Relaxed crystal structures

NaV2O4 (P2/m), relaxed in r2SCAN:
{"group": "P2/m", "cell": {"a": 4.871, "b": 3.018, "c": 5.774, "beta": 106.7}, "sites": [["V", "1a", 0, 0, 0], ["V", "1e", 0.5, 0.5, 0], ["Na", "1f", 0, 0.5, 0.5], ["O", "2m", 0.7356, 0, 0.1899], ["O", "2n", 0.2288, 0.5, 0.1826]]}

KV2O4 (C2/m), relaxed in r2SCAN:
{"group": "I2/m", "cell": {"a": 4.894, "b": 3.048, "c": 12.956, "beta": 104.64}, "sites": [["K", "2a", 0, 0, 0], ["V", "4i", 0.5008, 0, 0.2451], ["O", "4i", 0.2275, 0, 0.3322], ["O", "4i", 0.782, 0, 0.1699]]}

Tl2CuO4 (Cmce), relaxed in r2SCAN:
{"group": "Cmce", "cell": {"a": 11.785, "b": 5.505, "c": 5.5}, "sites": [["Tl", "8d", 0.3468, 0, 0], ["Cu", "4a", 0, 0, 0], ["O", "8f", 0, 0.1876, 0.3118], ["O", "8e", 0.25, 0.2584, 0.25]]}
